Relaxed structures from a DFT study of the aqueous equilibrium [MoOCl(OH)2(H2O)2] ⇌ [MoOCl(OH)3(H2O)]⁻ + H⁺

They can include metastable forms and fragments. Learned potentials proposed many of the starting structures.

A dissolved species (1 Cl, 6 H, 1 Mo and 5 O atoms, doublet), relaxed in B3LYP-D4 in a continuum of water:
13
pbc="F F F"
Mo -0.27 -0.536 -0.609
Cl -1.298 1.446 -1.571
O 1.69 0.453 -0.827
O -0.265 1.013 1.232
O -1.961 -1.132 0.104
O -0.081 -1.427 -2.024
O 0.621 -1.56 0.773
H 2.342 0.264 -0.129
H 1.72 1.413 -0.976
H -0.252 1.964 1.038
H 0.456 0.862 1.865
H -2.749 -0.675 -0.232
H 0.047 -2.086 1.356

A dissolved species (1 Cl, 4 H, 1 Mo and 4 O atoms, doublet), relaxed in B3LYP-D4 in a continuum of water:
10
pbc="F F F"
Mo 0.167 0.362 0.277
Cl 1.919 0.536 -1.327
O -0.177 1.885 0.892
O -1.102 -0.952 0.882
O -1.105 0.276 -1.461
O 1.41 -0.431 1.517
H 2.348 -0.21 1.389
H -0.833 -1.464 1.665
H -1.861 -0.339 -1.464
H -0.766 0.337 -2.371

A dissolved species (1 Cl, 4 H, 1 Mo and 4 O atoms, doublet), relaxed in B3LYP-D4 in a continuum of water:
10
pbc="F F F"
Mo 0.379 -0.473 -0.074
Cl -0.775 -2.152 1.173
O -0.469 0.809 1.43
O 0.184 -1.593 -1.625
O 2.001 -0.541 0.346
O 0.043 0.998 -1.282
H -0.762 1.721 1.254
H -1.002 0.461 2.167
H 0.322 -1.129 -2.469
H 0.078 1.899 -0.919

A dissolved species with 12 outer waters (1 Cl, 30 H, 1 Mo and 17 O atoms, doublet), relaxed in B3LYP-D4 in a continuum of water:
49
pbc="F F F"
Mo 0.329 -0.296 -1.555
Cl -0.384 1.827 -2.485
O 2.198 0.637 -1.11
O -0.148 0.927 0.464
O -1.523 -0.86 -1.355
O 0.854 -0.98 -2.996
O 0.776 -1.742 -0.257
H 3.004 0.12 -0.788
H 2.172 1.5 -0.618
H 0.545 1.619 0.624
H -0.118 0.327 1.249
H -2.254 -0.202 -1.503
H 0.178 -2.51 -0.376
O 3.121 -2.953 0.283
H 2.241 -2.529 0.1
H 3.103 -3.18 1.225
O -4.875 -0.333 0.789
H -5.066 0.331 1.468
H -4.029 -0.76 1.074
O 0.09 -1.086 2.279
H 0.5 -1.461 1.459
H 0.788 -1.055 2.95
O -1.202 -3.571 -1.29
H -1.588 -2.673 -1.402
H -1.87 -4.091 -0.819
O -2.492 -1.597 1.168
H -1.774 -1.425 1.805
H -2.096 -1.361 0.298
O 4.347 -0.642 -0.351
H 4.74 -0.223 0.43
H 4.014 -1.525 -0.039
O 0.028 -4.41 -3.629
H -0.321 -5.284 -3.859
H -0.449 -4.162 -2.804
O -3.621 0.898 -1.387
H -4.157 0.475 -0.677
H -3.181 1.642 -0.922
O 1.777 2.812 0.396
H 2.314 3.032 1.194
H 1.161 3.568 0.231
O -2.209 2.738 0.268
H -2.678 2.811 1.113
H -1.537 2.026 0.405
O 3.282 3.392 2.623
H 3.235 2.689 3.291
H 4.228 3.47 2.42
O -0.198 4.663 -0.066
H -0.972 4.066 0.064
H -0.284 5.341 0.621

A dissolved species with 12 outer waters (1 Cl, 30 H, 1 Mo and 17 O atoms, doublet), relaxed in B3LYP-D4 in a continuum of water:
49
pbc="F F F"
Mo -1.278 0.617 -0.335
Cl -2.006 2.965 -0.136
O 0.679 1.237 0.293
O -1.474 0.881 1.974
O -3.131 0.054 -0.25
O -0.931 0.68 -1.985
O -0.679 -1.18 0.16
H 1.23 0.618 0.843
H 1.312 1.764 -0.285
H -1.355 1.794 2.275
H -0.858 0.318 2.527
H -3.33 -0.868 -0.558
H -1.183 -1.698 0.839
O 2.405 2.672 -1.037
H 1.835 3.453 -1.237
H 2.67 2.267 -1.902
O 1.83 -1.963 -0.422
H 1.896 -2.929 -0.414
H 0.894 -1.752 -0.16
O 3.183 1.324 -3.256
H 2.974 1.724 -4.114
H 2.572 0.544 -3.178
O 1.457 -0.748 -2.912
H 0.618 -0.291 -2.715
H 1.667 -1.223 -2.075
O 0.511 4.616 -1.433
H -0.254 4.163 -1.025
H 0.619 5.429 -0.916
O -1.853 -2.48 2.234
H -2.07 -3.421 2.163
H -2.719 -2.001 2.297
O 4.114 1.704 0.954
H 4.305 2.367 1.635
H 3.55 2.167 0.294
O -4.107 -0.932 2.163
H -3.794 -0.431 1.373
H -4.086 -0.291 2.89
O 0.123 -0.752 3.338
H -0.357 -1.544 3.02
H 0.948 -0.696 2.81
O -3.827 -2.454 -1.146
H -4.036 -3.021 -0.389
H -2.946 -2.767 -1.466
O 2.386 -0.313 1.697
H 3.099 0.348 1.521
H 2.448 -0.99 0.986
O -1.256 -2.908 -1.954
H -0.835 -3.756 -1.748
H -0.96 -2.297 -1.24

A dissolved species (1 Cl, 3 H, 1 Mo and 4 O atoms, charge -1, doublet), relaxed in B3LYP-D4 in a continuum of water:
9
pbc="F F F"
Mo -0.271 -0.214 0.098
Cl 0.25 0.877 2.223
O -0.173 -0.344 -1.852
O 1.642 -0.655 0.026
O -1.355 1.374 -0.292
O -1.215 -1.527 0.603
H -1.553 1.924 0.484
H 0.573 -0.881 -2.165
H 2.102 -0.554 0.875

A dissolved species (1 Cl, 5 H, 1 Mo and 5 O atoms, charge -1, doublet), relaxed in B3LYP-D4 in a continuum of water:
12
pbc="F F F"
Mo 0.747 -0.244 0.365
Cl -0.941 -0.4 2.149
O 2.085 -0.801 1.243
O 1.461 0.146 -1.417
O -0.03 -1.876 -0.448
O 0.775 1.723 0.621
O -1.397 0.6 -0.852
H 1.394 -0.605 -2.029
H -0.693 -2.323 0.1
H 0.277 2.036 1.392
H -2.197 0.199 -0.478
H -1.481 1.545 -0.647

A dissolved species (1 Cl, 3 H, 1 Mo and 4 O atoms, charge -1, doublet), relaxed in B3LYP-D4 in a continuum of water:
9
pbc="F F F"
Mo -0.122 -0.238 0.329
Cl 0.415 1.026 2.347
O 0.033 -0.594 -1.593
O 1.745 -0.829 0.378
O -1.065 1.382 -0.262
O -1.181 -1.415 0.936
H -1.214 2.028 0.447
H -0.642 -0.135 -2.119
H 2.03 -1.225 -0.462

A dissolved species (1 Cl, 5 H, 1 Mo and 5 O atoms, charge -1, doublet), relaxed in B3LYP-D4 in a continuum of water:
12
pbc="F F F"
Mo -0.837 0.129 0.194
Cl 0.159 2.374 0.05
O 1.646 -0.408 -0.447
O 0.078 -0.108 1.937
O -0.883 -1.826 0.102
O -2.419 0.576 0.602
O -0.84 0.053 -1.788
H 2.218 0.349 -0.245
H 1.658 -0.467 -1.415
H 0.485 0.697 2.291
H -0.659 -2.254 0.944
H -0.606 0.886 -2.225

A dissolved species (1 Cl, 3 H, 1 Mo and 4 O atoms, charge -1, doublet), relaxed in B3LYP-D4 in a continuum of water:
9
pbc="F F F"
Mo 0.144 -0.746 0.262
Cl -0.455 -2.933 1.098
O 0.468 1.412 -0.429
O -1.744 -0.173 0.411
O 1.235 -0.314 1.563
O 0.69 -1.266 -1.314
H -1.893 0.754 0.166
H 1.404 1.677 -0.427
H 0.151 1.589 -1.331

A dissolved species (1 Cl, 5 H, 1 Mo and 5 O atoms, charge -1, doublet), relaxed in B3LYP-D4 in a continuum of water:
12
pbc="F F F"
Mo 0.74 0.196 0.42
Cl 0.123 -2.054 1.196
O 2.016 0.494 1.494
O 0.642 1.808 -0.688
O 1.605 -0.637 -1.155
O -0.864 0.91 1.346
O -1.256 -0.399 -1.159
H 0.046 2.485 -0.327
H 1.671 -1.604 -1.12
H -1.307 0.272 1.927
H -2.056 -0.109 -0.693
H -1.36 -1.361 -1.24

A dissolved species with 12 outer waters (1 Cl, 27 H, 1 Mo and 16 O atoms, charge -1, doublet), relaxed in B3LYP-D4 in a continuum of water:
45
pbc="F F F"
Mo 0.055 -0.559 0.07
Cl 0.91 0.511 2.067
O -0.163 -0.573 -1.888
O 1.979 -0.809 -0.356
O -1.319 0.848 0.047
O -0.605 -1.998 0.643
H -1.413 1.438 0.835
H -1.007 -0.252 -2.276
H 2.14 -1.18 -1.251
O -0.342 -2.698 3.972
H -0.261 -3.079 4.859
H 0.35 -3.157 3.431
O 1.277 1.736 -2.779
H 0.855 0.881 -2.547
H 1.987 1.827 -2.105
O -1.213 4.693 0.038
H -0.345 5.123 0.091
H -1.146 4.072 -0.73
O 3.397 -2.152 1.497
H 3.607 -1.514 2.196
H 2.898 -1.626 0.816
O 1.535 -3.934 2.409
H 2.021 -4.624 2.885
H 2.23 -3.297 2.101
O -2.907 -2.844 2.945
H -1.997 -2.827 3.327
H -3.437 -3.323 3.598
O -2.359 0.6 -3.274
H -2.283 0.577 -4.239
H -2.03 1.485 -2.997
O 1.92 -1.833 -3.04
H 1.056 -1.403 -2.823
H 2.356 -1.22 -3.65
O -1.633 2.777 1.988
H -1.442 3.521 1.365
H -0.829 2.681 2.521
O -1.169 2.735 -1.899
H -0.261 2.577 -2.249
H -1.248 2.045 -1.189
O 3.218 1.613 -0.748
H 3.037 2.195 0.005
H 2.82 0.742 -0.498
O -3.763 -0.065 -0.886
H -3.546 0.051 -1.829
H -2.933 0.239 -0.45

A dissolved species with 12 outer waters (1 Cl, 27 H, 1 Mo and 16 O atoms, charge -1, doublet), relaxed in B3LYP-D4 in a continuum of water:
45
pbc="F F F"
Mo 0.954 0.886 0.594
Cl 1.333 2.075 2.674
O 1.054 0.67 -1.369
O 2.893 0.7 0.555
O -0.336 2.289 0.155
O 0.185 -0.523 1.163
H -0.88 2.627 0.905
H 0.245 0.989 -1.835
H 3.307 0.314 -0.252
O -1.302 1.845 -2.338
H -1.965 1.118 -2.27
H -1.153 2.142 -1.409
O 3.092 1.919 -2.719
H 2.848 1.927 -3.656
H 2.309 1.534 -2.252
O 4.256 -0.399 -1.673
H 4.036 0.412 -2.184
H 3.55 -1.026 -1.934
O -2.22 2.874 2.131
H -3.03 3.131 1.666
H -2.334 1.911 2.324
O -3.08 -0.271 -2.1
H -2.593 -0.892 -1.503
H -3.162 -0.744 -2.942
O -2.258 0.154 2.643
H -1.419 -0.097 2.212
H -2.936 -0.413 2.199
O -1.758 -1.919 -0.361
H -1.107 -1.404 0.157
H -1.214 -2.601 -0.831
O 1.801 -1.723 -2.344
H 1.761 -1.644 -3.31
H 1.469 -0.848 -2
O -3.935 -1.57 1.291
H -3.236 -1.825 0.644
H -4.609 -1.118 0.761
O -0.091 -3.609 -1.698
H 0.325 -4.263 -1.115
H 0.629 -2.967 -1.921
O -2.081 -0.142 5.385
H -2.13 -0.072 4.402
H -1.392 -0.802 5.549
O 4.697 0.583 2.579
H 4.023 0.64 1.855
H 5.452 0.132 2.172

A dissolved species with 12 outer waters (1 Cl, 29 H, 1 Mo and 17 O atoms, charge -1, doublet), relaxed in B3LYP-D4 in a continuum of water:
48
pbc="F F F"
Mo -0.238 0.23 1.486
Cl -2.198 -0.138 2.977
O 0.911 -0.164 2.656
O 0.874 0.641 -0.092
O -0.591 -1.537 0.626
O -0.406 2.196 1.68
O -2.184 0.746 0.04
H 1.11 -0.109 -0.68
H -1.372 -2.054 0.932
H -1.04 2.521 2.355
H -2.789 -0.011 0.013
H -1.964 0.921 -0.909
O -0.451 4.285 -0.011
H -0.44 3.506 0.612
H -1.39 4.478 -0.15
O 5.921 -2.277 -0.151
H 5.531 -2.32 -1.037
H 5.177 -1.982 0.433
O -3.65 -2.434 -1.421
H -4.238 -1.676 -1.555
H -2.765 -2.131 -1.74
O -1.505 1.114 -2.589
H -0.739 1.742 -2.485
H -2.136 1.537 -3.189
O -1.077 -1.592 -2.04
H -0.894 -1.534 -1.063
H -1.247 -0.665 -2.316
O 1.673 -1.328 -2.02
H 0.738 -1.499 -2.279
H 2.119 -1.002 -2.816
O 3.878 -1.465 1.492
H 3.089 -1.944 1.14
H 3.719 -0.519 1.268
O 1.781 -2.858 0.329
H 0.904 -2.45 0.54
H 1.95 -2.514 -0.571
O 0.626 2.615 -1.935
H 0.807 1.918 -1.255
H 0.242 3.34 -1.389
O 3.393 1.207 0.805
H 3.92 1.454 0.03
H 2.475 1.081 0.457
O -2.305 2.999 3.647
H -2.58 2.062 3.652
H -3.047 3.467 3.233
O -2.955 -2.911 1.208
H -3.33 -2.223 1.78
H -3.309 -2.723 0.305

A dissolved species with 12 outer waters (1 Cl, 29 H, 1 Mo and 17 O atoms, charge -1, doublet), relaxed in B3LYP-D4 in a continuum of water:
48
pbc="F F F"
Mo 0.934 -0.551 0.551
Cl -0.795 -1.489 2.091
O 2.214 -1.346 1.335
O 1.818 0.469 -0.886
O 0.478 -1.901 -0.826
O 0.861 1.184 1.503
O -1.028 0.33 -0.462
H 1.864 -0.032 -1.717
H -0.432 -2.237 -0.84
H 0.087 1.383 2.051
H -1.858 -0.201 -0.37
H -1.253 1.298 -0.363
O -3.086 -1.452 -0.319
H -2.788 -1.986 -1.1
H -2.71 -1.902 0.456
O -0.599 -4.935 -2.283
H 0.331 -4.724 -2.017
H -0.516 -5.451 -3.099
O -0.871 -0.232 -3.2
H -0.835 0.021 -2.248
H 0.056 -0.351 -3.454
O 1.899 -4.037 -1.537
H 1.441 -3.179 -1.329
H 2.295 -4.274 -0.671
O 1.199 3.071 -1.348
H 1.435 2.11 -1.247
H 1.382 3.294 -2.273
O 0.759 4.787 2.987
H 0.744 5.732 2.772
H 1.365 4.376 2.316
O -1.424 2.963 -0.395
H -1.447 3.24 0.556
H -0.51 3.14 -0.714
O 2.858 -4.123 1.133
H 2.688 -3.166 1.254
H 3.814 -4.22 1.257
O 2.311 3.418 1.221
H 2.083 3.607 0.289
H 1.839 2.555 1.37
O -2.197 -2.663 -2.605
H -1.651 -1.905 -2.911
H -1.585 -3.431 -2.52
O -1.636 3.597 2.251
H -1.738 2.738 2.718
H -0.796 3.997 2.577
O -2.13 1.129 3.504
H -1.777 0.328 3.068
H -3.093 1.019 3.471
